Relaxed structures from a DFT study of these cases:
- the reaction Zn(N2H4)* + N2H4(g) → Zn(N2H4)2* at a top Zn atom (originally bonded to 4 F and 1 O) on fluorinated wurtzite ZnO(10-10), with 11.9 F per nm²
- the reaction Zn(N2H4)2* + 2 F* → Zn vacancy + ZnF2(N2H4)2(g) at a top Zn atom (originally bonded to 4 F and 1 O) on fluorinated wurtzite ZnO(10-10), with 11.9 F per nm²
- the reaction Zn* + 2 F* → Zn vacancy + ZnF2(g) at a top Zn atom (originally bonded to 4 F and 1 O) on fluorinated wurtzite ZnO(10-10), with 11.9 F per nm²
- the reaction Zn* + 2 F* + 2 N2H4(g) → Zn vacancy + ZnF2(N2H4)2(g) at a top Zn atom (originally bonded to 4 F and 1 O) on fluorinated wurtzite ZnO(10-10), with 11.9 F per nm²
- a top Zn atom (originally bonded to 4 F and 1 O) carrying 1 N2H4 on fluorinated wurtzite ZnO(10-10), with 11.9 F per nm²
- a top Zn atom (originally bonded to 4 F and 1 O) carrying 2 N2H4 on fluorinated wurtzite ZnO(10-10), with 11.9 F per nm²

They can include metastable forms and reference structures, such as a clean host or a free molecule. Learned potentials proposed many of the starting structures, and made any amorphous part.

A slab (F32H8N4O48Zn64), relaxed in r2SCAN+rVV10 with the first 72 atoms held:
156
Lattice="12.232 0 0 -5.4269 10.9622 0 0 0 32.5" pbc="T T F"
F 7.604 2.604 6
F 3.189 5.344 6
F -1.225 8.085 6
F 6.592 10.825 6
F 5.708 0.108 6.566
F 1.293 2.848 6.566
F 9.11 5.589 6.566
F 4.696 8.329 6.566
Zn 0.763 1.065 7.164
Zn 8.58 3.806 7.164
Zn 4.166 6.546 7.164
Zn -0.249 9.287 7.164
Zn 6.806 1.475 7.353
Zn 2.391 4.216 7.353
Zn -2.023 6.957 7.353
Zn 5.794 9.697 7.353
O 2.419 0.333 7.753
O 10.237 3.073 7.753
O 5.822 5.814 7.753
O 1.407 8.554 7.753
F 8.484 0.379 7.923
F 4.069 3.119 7.923
F -0.345 5.86 7.923
F 7.472 8.6 7.923
O 11.643 0.29 8.563
Zn 10.093 1.431 8.645
O 7.228 3.031 8.563
Zn 5.678 4.171 8.645
O 2.813 5.771 8.563
Zn 1.264 6.912 8.645
O -1.601 8.512 8.563
Zn -3.151 9.652 8.645
Zn 3.641 1.34 8.679
Zn -0.774 4.081 8.679
Zn 7.043 6.822 8.679
Zn 2.629 9.562 8.679
F 5.519 0.695 8.988
F 1.105 3.436 8.988
F 8.922 6.176 8.988
F 4.507 8.917 8.988
Zn 12.2 0.006 10.413
Zn 7.785 2.747 10.413
Zn 3.371 5.487 10.413
Zn -1.044 8.228 10.413
O 9.46 1.704 10.505
O 5.045 4.444 10.505
O 0.63 7.185 10.505
O -3.784 9.925 10.505
O 3.331 1.725 10.573
O -1.083 4.466 10.573
O 6.734 7.206 10.573
O 2.319 9.947 10.573
Zn 6.114 0.017 10.766
Zn 1.699 2.757 10.766
Zn -2.716 5.498 10.766
Zn 5.102 8.238 10.766
Zn 9.171 0.023 11.44
Zn 10.832 2.724 11.447
Zn 4.756 2.763 11.44
Zn 0.342 5.504 11.44
Zn 6.417 5.465 11.447
Zn -4.073 8.244 11.44
Zn 2.002 8.205 11.447
Zn -2.412 10.946 11.447
O 0.27 1.677 11.48
O 6.446 1.766 11.519
O 8.087 4.417 11.48
O 2.031 4.507 11.519
O -2.384 7.247 11.519
O 3.673 7.158 11.48
O -0.742 9.898 11.48
O 5.433 9.988 11.519
O 8.644 0.374 13.307
Zn 0.805 1.3 13.327
O 10.282 3.012 13.325
O 4.25 3.125 13.319
Zn 8.601 4.045 13.347
O -0.149 5.881 13.324
Zn 4.233 6.825 13.331
O 7.67 8.61 13.318
Zn -0.203 9.556 13.349
O 2.496 0.286 13.356
Zn 6.965 1.4 13.383
Zn 2.58 4.164 13.366
O 5.903 5.771 13.352
Zn -1.831 6.889 13.371
O 1.462 8.496 13.355
Zn 6.002 9.65 13.37
Zn -0.518 4.119 14.011
Zn 7.365 6.834 14.031
Zn 3.899 1.397 14.107
O 1.125 3.071 14.119
Zn 2.892 9.583 14.053
O 5.532 0.341 14.241
O 8.986 5.79 14.201
O 4.561 8.585 14.184
O 7.246 3.065 14.34
O 2.867 5.845 14.281
O -1.553 8.553 14.338
O 11.688 0.344 14.364
Zn 9.984 1.356 14.399
Zn 5.574 4.103 14.445
Zn -3.227 9.585 14.436
Zn 1.171 6.825 14.498
F -1.107 4.568 15.822
F 6.799 7.514 15.824
F 3.251 2.07 15.884
F 2.291 10.211 15.853
Zn 1.342 2.777 16.009
Zn 4.926 8.204 16.05
Zn 9.342 5.348 16.088
Zn 3.481 5.563 16.125
Zn -0.848 8.219 16.146
Zn 0.41 10.951 16.146
Zn 0.115 0.112 16.217
O 9.388 1.615 16.241
Zn 7.814 2.762 16.215
O 5.012 4.399 16.296
O -3.791 9.889 16.3
O 0.693 7.123 16.383
F 1.748 4.612 16.548
F -2.539 7.191 16.753
F 6.189 1.766 16.889
F 5.328 9.965 16.874
O 3.781 7.177 17.034
O 0.259 1.767 17.113
O 8.083 4.42 17.06
O -0.724 9.847 17.091
Zn 9.046 0.058 17.449
Zn 8.052 8.252 17.394
Zn 10.72 2.42 17.54
Zn 2.103 7.947 17.535
Zn 4.35 2.984 17.604
Zn 6.41 5.145 17.605
Zn -2.395 10.576 17.625
Zn 0.334 5.526 18.011
F 3.494 1.348 18.334
F -1.158 4.129 18.294
F 6.994 6.904 18.275
F 2.563 9.68 18.297
H -1.16 7.668 18.649
H 1.208 2.993 18.685
F 9.904 1.148 18.792
F -3.168 9.171 18.796
F 5.567 3.926 18.864
N 2.902 4.052 18.976
H 3.073 5.06 18.993
F 1.736 6.662 18.956
N 1.461 3.91 19.058
N -0.936 6.805 19.147
H -2.459 5.521 19.188
H 3.338 3.673 19.814
N -2.123 6.276 19.774
H -2.825 7.009 19.805
H -0.297 7.081 19.887
H 1.167 3.926 20.032

A slab (F32H8N4O48Zn64), relaxed in r2SCAN+rVV10 with the first 72 atoms held:
156
Lattice="12.232 0 0 -5.4269 10.9622 0 0 0 32.5" pbc="T T F"
F 7.604 2.604 6
F 3.189 5.344 6
F -1.225 8.085 6
F 6.592 10.825 6
F 5.708 0.108 6.566
F 1.293 2.848 6.566
F 9.11 5.589 6.566
F 4.696 8.329 6.566
Zn 0.763 1.065 7.164
Zn 8.58 3.806 7.164
Zn 4.166 6.546 7.164
Zn -0.249 9.287 7.164
Zn 6.806 1.475 7.353
Zn 2.391 4.216 7.353
Zn -2.023 6.957 7.353
Zn 5.794 9.697 7.353
O 2.419 0.333 7.753
O 10.237 3.073 7.753
O 5.822 5.814 7.753
O 1.407 8.554 7.753
F 8.484 0.379 7.923
F 4.069 3.119 7.923
F -0.345 5.86 7.923
F 7.472 8.6 7.923
O 11.643 0.29 8.563
Zn 10.093 1.431 8.645
O 7.228 3.031 8.563
Zn 5.678 4.171 8.645
O 2.813 5.771 8.563
Zn 1.264 6.912 8.645
O -1.601 8.512 8.563
Zn -3.151 9.652 8.645
Zn 3.641 1.34 8.679
Zn -0.774 4.081 8.679
Zn 7.043 6.822 8.679
Zn 2.629 9.562 8.679
F 5.519 0.695 8.988
F 1.105 3.436 8.988
F 8.922 6.176 8.988
F 4.507 8.917 8.988
Zn 12.2 0.006 10.413
Zn 7.785 2.747 10.413
Zn 3.371 5.487 10.413
Zn -1.044 8.228 10.413
O 9.46 1.704 10.505
O 5.045 4.444 10.505
O 0.63 7.185 10.505
O -3.784 9.925 10.505
O 3.331 1.725 10.573
O -1.083 4.466 10.573
O 6.734 7.206 10.573
O 2.319 9.947 10.573
Zn 6.114 0.017 10.766
Zn 1.699 2.757 10.766
Zn -2.716 5.498 10.766
Zn 5.102 8.238 10.766
Zn 9.171 0.023 11.44
Zn 10.832 2.724 11.447
Zn 4.756 2.763 11.44
Zn 0.342 5.504 11.44
Zn 6.417 5.465 11.447
Zn -4.073 8.244 11.44
Zn 2.002 8.205 11.447
Zn -2.412 10.946 11.447
O 0.27 1.677 11.48
O 6.446 1.766 11.519
O 8.087 4.417 11.48
O 2.031 4.507 11.519
O -2.384 7.247 11.519
O 3.673 7.158 11.48
O -0.742 9.898 11.48
O 5.433 9.988 11.519
O 8.647 0.375 13.308
Zn 0.8 1.297 13.326
O 10.292 3.019 13.338
O 4.248 3.128 13.317
Zn 8.603 4.043 13.343
O -0.149 5.875 13.326
Zn 4.238 6.825 13.327
O 7.668 8.609 13.316
O 2.493 0.286 13.353
Zn 6.966 1.397 13.381
Zn 2.575 4.163 13.367
O 5.908 5.771 13.351
Zn -1.825 6.893 13.369
O 1.463 8.501 13.352
Zn -0.206 9.554 13.351
Zn 5.997 9.644 13.372
Zn 7.366 6.837 14.034
Zn 3.9 1.394 14.096
O 1.119 3.068 14.119
Zn -0.519 4.127 14.05
Zn 2.893 9.585 14.053
O 5.533 0.34 14.238
O 8.991 5.79 14.193
O 4.557 8.581 14.192
O 7.252 3.061 14.338
O 2.868 5.849 14.271
O -1.55 8.55 14.346
O 11.682 0.342 14.358
Zn 9.983 1.357 14.406
Zn 5.58 4.101 14.438
Zn -3.225 9.582 14.431
Zn 1.173 6.833 14.486
F 6.788 7.517 15.821
F 3.259 2.067 15.874
F -1.073 4.634 15.883
F 2.286 10.215 15.852
Zn 1.35 2.746 16.003
Zn 9.331 5.355 16.075
Zn 3.486 5.561 16.11
Zn 4.911 8.185 16.06
Zn 0.401 10.951 16.144
Zn 0.107 0.098 16.209
Zn 7.821 2.758 16.215
Zn -0.864 8.221 16.17
O 9.39 1.607 16.254
O 5.018 4.405 16.285
O -3.793 9.89 16.285
O 0.687 7.126 16.367
F 1.741 4.605 16.49
F -2.563 7.198 16.768
F 6.185 1.77 16.882
F 5.32 9.951 16.869
O 8.078 4.424 17.043
O 3.76 7.164 17.048
O 0.26 1.75 17.109
O -0.737 9.857 17.093
Zn 9.033 0.036 17.444
Zn 8.03 8.28 17.413
Zn 10.719 2.377 17.58
Zn 4.369 2.983 17.587
Zn 6.412 5.153 17.599
Zn 2.081 7.935 17.555
Zn -2.406 10.591 17.63
Zn 0.322 5.512 17.884
F 3.494 1.367 18.327
F 6.981 6.911 18.264
F 2.539 9.67 18.298
F -1.162 4.038 18.402
H 1.224 2.992 18.638
F 9.901 1.087 18.808
H -2.03 6.289 18.839
F -3.235 9.246 18.799
F 5.573 3.93 18.857
N 2.906 4.073 18.926
H 3.071 5.081 18.944
N 1.466 3.921 18.989
N -1.074 6.577 19.027
F 1.655 6.661 18.964
H -1.093 7.595 18.969
H 3.336 3.699 19.769
H 1.16 3.955 19.958
N -0.856 6.282 20.445
H -1.026 5.282 20.522
H 0.145 6.415 20.577

A slab (F32H8N4O48Zn64), relaxed in r2SCAN+rVV10 with the first 72 atoms held:
156
Lattice="12.232 0 0 -5.4269 10.9622 0 0 0 32.5" pbc="T T F"
F 7.604 2.604 6
F 3.189 5.344 6
F -1.225 8.085 6
F 6.592 10.825 6
F 5.708 0.108 6.566
F 1.293 2.848 6.566
F 9.11 5.589 6.566
F 4.696 8.329 6.566
Zn 0.763 1.065 7.164
Zn 8.58 3.806 7.164
Zn 4.166 6.546 7.164
Zn -0.249 9.287 7.164
Zn 6.806 1.475 7.353
Zn 2.391 4.216 7.353
Zn -2.023 6.957 7.353
Zn 5.794 9.697 7.353
O 2.419 0.333 7.753
O 10.237 3.073 7.753
O 5.822 5.814 7.753
O 1.407 8.554 7.753
F 8.484 0.379 7.923
F 4.069 3.119 7.923
F -0.345 5.86 7.923
F 7.472 8.6 7.923
O 11.643 0.29 8.563
Zn 10.093 1.431 8.645
O 7.228 3.031 8.563
Zn 5.678 4.171 8.645
O 2.813 5.771 8.563
Zn 1.264 6.912 8.645
O -1.601 8.512 8.563
Zn -3.151 9.652 8.645
Zn 3.641 1.34 8.679
Zn -0.774 4.081 8.679
Zn 7.043 6.822 8.679
Zn 2.629 9.562 8.679
F 5.519 0.695 8.988
F 1.105 3.436 8.988
F 8.922 6.176 8.988
F 4.507 8.917 8.988
Zn 12.2 0.006 10.413
Zn 7.785 2.747 10.413
Zn 3.371 5.487 10.413
Zn -1.044 8.228 10.413
O 9.46 1.704 10.505
O 5.045 4.444 10.505
O 0.63 7.185 10.505
O -3.784 9.925 10.505
O 3.331 1.725 10.573
O -1.083 4.466 10.573
O 6.734 7.206 10.573
O 2.319 9.947 10.573
Zn 6.114 0.017 10.766
Zn 1.699 2.757 10.766
Zn -2.716 5.498 10.766
Zn 5.102 8.238 10.766
Zn 9.171 0.023 11.44
Zn 10.832 2.724 11.447
Zn 4.756 2.763 11.44
Zn 0.342 5.504 11.44
Zn 6.417 5.465 11.447
Zn -4.073 8.244 11.44
Zn 2.002 8.205 11.447
Zn -2.412 10.946 11.447
O 0.27 1.677 11.48
O 6.446 1.766 11.519
O 8.087 4.417 11.48
O 2.031 4.507 11.519
O -2.384 7.247 11.519
O 3.673 7.158 11.48
O -0.742 9.898 11.48
O 5.433 9.988 11.519
O 2.484 0.294 13.329
O 8.639 0.344 13.326
Zn 0.808 1.329 13.339
O 10.273 2.999 13.288
O 4.259 3.147 13.305
O 5.887 5.826 13.328
O -0.179 5.856 13.34
O 1.439 8.444 13.347
O 7.662 8.621 13.316
Zn -0.204 9.53 13.343
Zn 6.995 1.416 13.37
Zn 8.638 4.091 13.358
Zn 2.6 4.196 13.37
Zn 4.186 6.838 13.363
Zn -1.858 6.888 13.39
Zn 5.986 9.652 13.377
Zn 3.937 1.376 13.994
Zn -0.492 4.068 13.976
Zn 7.346 6.86 14.067
Zn 2.849 9.562 14.058
O 5.566 0.331 14.196
O 1.179 3.092 14.176
O 4.539 8.6 14.208
O 11.676 0.364 14.34
O 7.269 3.085 14.313
O 8.966 5.816 14.273
O -1.573 8.567 14.345
Zn 9.975 1.369 14.396
Zn 5.612 4.143 14.374
O 2.831 5.844 14.369
Zn -3.248 9.613 14.433
Zn 1.116 6.816 14.539
F -1.341 4.24 15.714
F 3.335 1.864 15.808
F 6.743 7.606 15.829
F 2.043 9.847 15.861
Zn 5.788 0.017 16.106
Zn 1.509 2.768 16.055
Zn 4.882 8.315 16.105
Zn 0.087 0.23 16.207
O 9.382 1.683 16.223
Zn 7.819 2.831 16.191
O 5.1 4.483 16.201
Zn 9.338 5.393 16.2
Zn 3.546 5.648 16.205
Zn -0.914 8.288 16.184
O -3.828 9.986 16.275
O 0.57 7.088 16.427
F 6.175 1.8 16.849
F -2.607 7.261 16.794
F 5.368 10.049 16.948
O 0.2 1.913 17.035
F 2.497 4.134 17.034
O 3.646 7.319 17.033
O 8.027 4.45 17.116
O -0.801 9.934 17.088
Zn 10.775 2.813 17.409
Zn 4.448 2.966 17.384
Zn 2.056 8.297 17.433
Zn 7.985 8.37 17.39
Zn 9.256 0.357 17.629
Zn 6.368 5.208 17.631
Zn -2.45 10.738 17.594
F -1.375 4.649 18.089
F 3.446 1.538 18.276
Zn 0.031 6.233 18.264
F 6.938 6.993 18.264
F 2.731 9.998 18.293
H 1.334 4.077 18.675
F 10.033 1.646 18.811
F 5.192 4.134 18.781
F -3.279 9.359 18.781
F 1.227 7.713 19.033
H -1.67 8.098 19.003
N 1.09 4.825 19.318
H -2.715 5.777 19.264
N -1.355 7.225 19.431
H 3.063 4.697 19.747
H 2.449 6.222 19.728
N -2.479 6.486 19.949
H 0.457 4.422 20.004
N 2.273 5.269 20.028
H -3.268 7.118 20.044
H -0.782 7.508 20.221

A slab (F32H8N4O48Zn64), relaxed in r2SCAN+rVV10 with the first 72 atoms held:
156
Lattice="12.232 0 0 -5.4269 10.9622 0 0 0 32.5" pbc="T T F"
F 7.604 2.604 6
F 3.189 5.344 6
F -1.225 8.085 6
F 6.592 10.825 6
F 5.708 0.108 6.566
F 1.293 2.848 6.566
F 9.11 5.589 6.566
F 4.696 8.329 6.566
Zn 0.763 1.065 7.164
Zn 8.58 3.806 7.164
Zn 4.166 6.546 7.164
Zn -0.249 9.287 7.164
Zn 6.806 1.475 7.353
Zn 2.391 4.216 7.353
Zn -2.023 6.957 7.353
Zn 5.794 9.697 7.353
O 2.419 0.333 7.753
O 10.237 3.073 7.753
O 5.822 5.814 7.753
O 1.407 8.554 7.753
F 8.484 0.379 7.923
F 4.069 3.119 7.923
F -0.345 5.86 7.923
F 7.472 8.6 7.923
O 11.643 0.29 8.563
Zn 10.093 1.431 8.645
O 7.228 3.031 8.563
Zn 5.678 4.171 8.645
O 2.813 5.771 8.563
Zn 1.264 6.912 8.645
O -1.601 8.512 8.563
Zn -3.151 9.652 8.645
Zn 3.641 1.34 8.679
Zn -0.774 4.081 8.679
Zn 7.043 6.822 8.679
Zn 2.629 9.562 8.679
F 5.519 0.695 8.988
F 1.105 3.436 8.988
F 8.922 6.176 8.988
F 4.507 8.917 8.988
Zn 12.2 0.006 10.413
Zn 7.785 2.747 10.413
Zn 3.371 5.487 10.413
Zn -1.044 8.228 10.413
O 9.46 1.704 10.505
O 5.045 4.444 10.505
O 0.63 7.185 10.505
O -3.784 9.925 10.505
O 3.331 1.725 10.573
O -1.083 4.466 10.573
O 6.734 7.206 10.573
O 2.319 9.947 10.573
Zn 6.114 0.017 10.766
Zn 1.699 2.757 10.766
Zn -2.716 5.498 10.766
Zn 5.102 8.238 10.766
Zn 9.171 0.023 11.44
Zn 10.832 2.724 11.447
Zn 4.756 2.763 11.44
Zn 0.342 5.504 11.44
Zn 6.417 5.465 11.447
Zn -4.073 8.244 11.44
Zn 2.002 8.205 11.447
Zn -2.412 10.946 11.447
O 0.27 1.677 11.48
O 6.446 1.766 11.519
O 8.087 4.417 11.48
O 2.031 4.507 11.519
O -2.384 7.247 11.519
O 3.673 7.158 11.48
O -0.742 9.898 11.48
O 5.433 9.988 11.519
O 8.608 0.341 13.304
Zn 0.81 1.301 13.333
O 10.26 3.016 13.287
O 4.25 3.113 13.308
O -0.207 5.828 13.333
O 5.926 5.817 13.338
Zn 4.264 6.876 13.331
O 1.48 8.585 13.297
O 7.665 8.611 13.332
O 2.499 0.287 13.356
Zn 6.962 1.4 13.385
Zn 2.583 4.129 13.361
Zn 8.607 4.076 13.352
Zn -1.872 6.912 13.389
Zn -0.241 9.553 13.378
Zn 5.971 9.637 13.395
Zn 3.927 1.366 14.092
Zn -0.559 4.078 14.059
Zn 1.241 6.85 14.13
Zn 7.384 6.855 14.11
O 1.118 3.087 14.165
O 4.511 8.605 14.228
O 5.549 0.331 14.259
O 11.658 0.373 14.342
Zn 9.944 1.354 14.329
O 7.236 3.091 14.322
O 2.888 5.829 14.265
O 9.001 5.78 14.271
Zn 2.815 9.653 14.296
Zn 5.58 4.14 14.359
O -1.536 8.521 14.408
Zn -3.217 9.577 14.465
F 3.274 2.17 15.82
F 6.625 7.496 15.838
F -1.353 4.074 15.877
Zn 1.364 2.785 16.049
F 0.843 7.417 15.964
Zn 3.495 5.637 16.107
Zn 4.793 8.248 16.116
O 2.32 10.009 16.147
Zn 0.541 10.792 16.138
Zn 0.043 0.22 16.209
O 9.325 1.62 16.151
Zn 7.845 2.864 16.176
O 5.035 4.47 16.21
Zn 9.407 5.478 16.201
O -3.86 10.028 16.254
Zn -1.052 8.13 16.362
F -2.998 7.441 16.56
F 1.791 4.627 16.735
F 6.229 1.76 16.856
F 5.384 9.956 16.934
O -0.822 9.877 17.031
O 8.084 4.489 17.126
O 3.606 7.218 17.123
O 0.22 1.86 17.167
F -1.027 6.201 17.249
Zn 10.632 2.47 17.348
Zn 8.969 0.08 17.413
Zn 4.61 2.862 17.359
Zn 2.157 8.49 17.439
Zn 7.788 8.48 17.443
Zn 6.377 5.248 17.556
Zn -2.449 10.664 17.596
Zn 0.742 5.747 18.1
F 3.514 1.507 18.231
F 6.8 7.021 18.29
F 0.824 7.633 18.582
F 9.794 1.273 18.727
H -2.007 4.751 18.714
F 2.903 9.764 18.726
F 5.23 4.115 18.758
F -3.495 9.509 18.799
N -1.515 3.877 18.879
H 3.192 6.269 18.893
H 0.388 3.317 18.955
N -0.135 4.169 19.178
N 2.498 5.626 19.295
H 2.963 4.725 19.381
H 10.269 3.369 19.64
H 0 4.383 20.166
H 1.625 6.929 20.489
N 2.067 6.022 20.62
H 2.888 6.183 21.198

A slab (F32H8N4O48Zn64), relaxed in r2SCAN+rVV10 with the first 72 atoms held:
156
Lattice="12.232 0 0 -5.4269 10.9622 0 0 0 32.5" pbc="T T F"
F 7.604 2.604 6
F 3.189 5.344 6
F -1.225 8.085 6
F 6.592 10.825 6
F 5.708 0.108 6.566
F 1.293 2.848 6.566
F 9.11 5.589 6.566
F 4.696 8.329 6.566
Zn 0.763 1.065 7.164
Zn 8.58 3.806 7.164
Zn 4.166 6.546 7.164
Zn -0.249 9.287 7.164
Zn 6.806 1.475 7.353
Zn 2.391 4.216 7.353
Zn -2.023 6.957 7.353
Zn 5.794 9.697 7.353
O 2.419 0.333 7.753
O 10.237 3.073 7.753
O 5.822 5.814 7.753
O 1.407 8.554 7.753
F 8.484 0.379 7.923
F 4.069 3.119 7.923
F -0.345 5.86 7.923
F 7.472 8.6 7.923
O 11.643 0.29 8.563
Zn 10.093 1.431 8.645
O 7.228 3.031 8.563
Zn 5.678 4.171 8.645
O 2.813 5.771 8.563
Zn 1.264 6.912 8.645
O -1.601 8.512 8.563
Zn -3.151 9.652 8.645
Zn 3.641 1.34 8.679
Zn -0.774 4.081 8.679
Zn 7.043 6.822 8.679
Zn 2.629 9.562 8.679
F 5.519 0.695 8.988
F 1.105 3.436 8.988
F 8.922 6.176 8.988
F 4.507 8.917 8.988
Zn 12.2 0.006 10.413
Zn 7.785 2.747 10.413
Zn 3.371 5.487 10.413
Zn -1.044 8.228 10.413
O 9.46 1.704 10.505
O 5.045 4.444 10.505
O 0.63 7.185 10.505
O -3.784 9.925 10.505
O 3.331 1.725 10.573
O -1.083 4.466 10.573
O 6.734 7.206 10.573
O 2.319 9.947 10.573
Zn 6.114 0.017 10.766
Zn 1.699 2.757 10.766
Zn -2.716 5.498 10.766
Zn 5.102 8.238 10.766
Zn 9.171 0.023 11.44
Zn 10.832 2.724 11.447
Zn 4.756 2.763 11.44
Zn 0.342 5.504 11.44
Zn 6.417 5.465 11.447
Zn -4.073 8.244 11.44
Zn 2.002 8.205 11.447
Zn -2.412 10.946 11.447
O 0.27 1.677 11.48
O 6.446 1.766 11.519
O 8.087 4.417 11.48
O 2.031 4.507 11.519
O -2.384 7.247 11.519
O 3.673 7.158 11.48
O -0.742 9.898 11.48
O 5.433 9.988 11.519
O 2.502 0.323 13.342
O 8.652 0.328 13.335
O 10.285 3.013 13.314
O 4.261 3.113 13.312
Zn 8.614 4.044 13.335
O -0.217 5.824 13.308
O 5.872 5.781 13.33
O 1.498 8.557 13.331
O 7.641 8.634 13.3
Zn 0.817 1.357 13.355
Zn 7.006 1.396 13.379
Zn 2.59 4.125 13.37
Zn 4.203 6.841 13.35
Zn -1.861 6.899 13.373
Zn -0.197 9.568 13.353
Zn 5.943 9.651 13.382
Zn 7.296 6.882 14.008
Zn 3.965 1.354 14.086
Zn -0.53 4.079 14.089
O 1.145 3.11 14.244
O 8.926 5.824 14.18
Zn 1.207 6.833 14.187
O 4.542 8.564 14.232
O 5.593 0.325 14.255
O 11.7 0.351 14.328
O 2.848 5.809 14.331
O -1.58 8.566 14.311
Zn 2.852 9.629 14.332
Zn 9.994 1.348 14.392
O 7.27 3.075 14.352
Zn 5.595 4.109 14.4
Zn -3.258 9.62 14.396
F 3.331 2.07 15.827
F 6.773 7.48 15.836
F -1.344 4.408 15.859
Zn 9.144 5.419 16.041
F 0.482 7.147 15.981
Zn 4.896 8.201 16.113
Zn 0.121 0.114 16.182
O 9.435 1.634 16.224
Zn 1.467 2.808 16.156
Zn 7.893 2.777 16.217
O 5.052 4.446 16.239
Zn 3.471 5.585 16.184
Zn -1.049 8.359 16.188
O 2.34 9.945 16.186
Zn 0.623 10.842 16.15
O -3.775 9.894 16.261
F -2.557 7.179 16.846
F 6.24 1.77 16.875
F 5.418 9.93 16.901
O 0.239 1.772 17.047
F 2.138 4.39 17.111
O 3.665 7.218 17.089
O -0.764 9.967 17.053
O 8.074 4.416 17.161
H -0.672 5.281 17.288
Zn 9.052 0.052 17.445
Zn 4.571 2.857 17.403
Zn 7.996 8.34 17.444
Zn 2.196 8.428 17.517
Zn 10.771 2.445 17.566
Zn 6.379 5.18 17.601
Zn -2.417 10.685 17.654
F 3.487 1.509 18.267
N -0.606 5.263 18.301
F 6.936 6.943 18.264
F 1.015 7.427 18.624
H -1.038 6.11 18.665
F 3.014 9.715 18.737
F 9.823 1.258 18.779
F 5.306 4.039 18.803
N -1.311 4.091 18.787
F -3.333 9.39 18.795
H 9.961 4.342 19.022
H 3.654 6.498 18.966
Zn 1.325 5.445 19.067
N 3.199 5.861 19.628
H -0.798 3.857 19.657
H 3.841 5.074 19.719
F 0.701 4.432 20.513
H 2.766 7.445 20.76
N 3.183 6.532 20.93
H 2.501 6.018 21.486
